Relaxed point defects in TeSe4Cd5 (I-4)

Each is one defect in a periodic cell, named by the atoms that it adds and removes. Nearby atoms may have rearranged, and its site needn't be the most stable one. Unless it was free, the lattice is the bulk crystal's, which may come from another functional.

One Se vacancy (Cd30Se23Te6), relaxed in r2SCAN+rVV10:
59
Lattice="4.8863 4.8863 9.2778 0 0 18.5556 4.8863 -14.659 -9.2778" pbc="T T T"
Cd 6.029 -12.641 -4.709
Se 2.97 -8.848 -3.077
Se 6.841 -10.735 -3.05
Cd 4.821 -9.944 -1.505
Se 5.837 -7.967 -0.001
Cd 5.875 -12.647 1.467
Cd 3.881 -6.94 1.469
Cd 7.781 -8.818 1.601
Cd 2.041 -0.965 1.66
Se 6.823 -10.777 3.092
Se 2.99 -8.862 3.089
Se 1.032 -2.959 3.078
Se 8.809 -6.888 3.164
Te 4.964 -4.973 3.16
Cd 4.899 -9.803 4.68
Cd 2.91 -3.859 4.734
Cd 6.925 -6.079 4.894
Se 3.946 -1.854 6.134
Te 9.763 -9.755 6.196
Se 1.971 -5.885 6.173
Se 4.152 -11.736 6.349
Se 5.952 -8.047 6.382
Cd 5.907 -2.846 7.62
Cd 3.915 -6.935 7.652
Cd 3.954 2.96 7.69
Cd 2.062 -0.99 7.801
Cd 6.351 -12.177 7.992
Cd 7.647 -9.393 8.115
Te 5.031 -14.456 9.227
Se 8.691 -7.066 9.224
Se 2.967 -8.855 9.279
Te 4.844 -4.853 9.294
Se 6.829 -0.981 9.281
Se 2.996 1.037 9.271
Cd 6.925 -5.941 10.847
Cd 4.895 0.014 10.813
Cd 2.779 -3.8 10.922
Cd 4.512 -9.565 11.23
Se 3.904 -1.888 12.392
Se 5.941 -7.818 12.491
Cd 5.924 -2.874 13.8
Cd 3.918 2.837 13.832
Cd 3.861 -6.885 13.9
Cd 1.964 -0.964 13.986
Cd 7.92 -8.749 14.115
Te 4.961 -4.891 15.52
Se 1.003 -2.946 15.469
Se 2.945 1.008 15.489
Cd 4.921 0.013 16.968
Cd 6.984 -6.062 17.101
Cd 2.891 -3.848 17.122
Se 5.793 1.988 18.535
Se 3.944 -1.898 18.575
Cd 3.495 3.084 19.505
Cd 5.893 -2.894 20.045
Se 3.017 1.151 21.478
Te 4.782 4.778 21.509
Se 6.822 -0.977 21.651
Cd 4.866 0.104 23.107
